Relaxed crystal structures

ZnTi4N3 (P63/mmc), relaxed in r2SCANh:
{"group": "P6_3/mmc", "cell": {"a": 2.987, "c": 23.069}, "sites": [["Zn", "2c", "1/3", "2/3", 0.25], ["Ti", "4e", 0, 0, 0.1543], ["Ti", "4f", "1/3", "2/3", 0.0541], ["N", "2a", 0, 0, 0], ["N", "4f", "1/3", "2/3", 0.6063]]}

ZnHf4N3 (P63/mmc), relaxed in r2SCANh:
{"group": "P6_3/mmc", "cell": {"a": 3.206, "c": 24.296}, "sites": [["Zn", "2c", "1/3", "2/3", 0.25], ["Hf", "4e", 0, 0, 0.1586], ["Hf", "4f", "1/3", "2/3", 0.0555], ["N", "2a", 0, 0, 0], ["N", "4f", "1/3", "2/3", 0.6066]]}
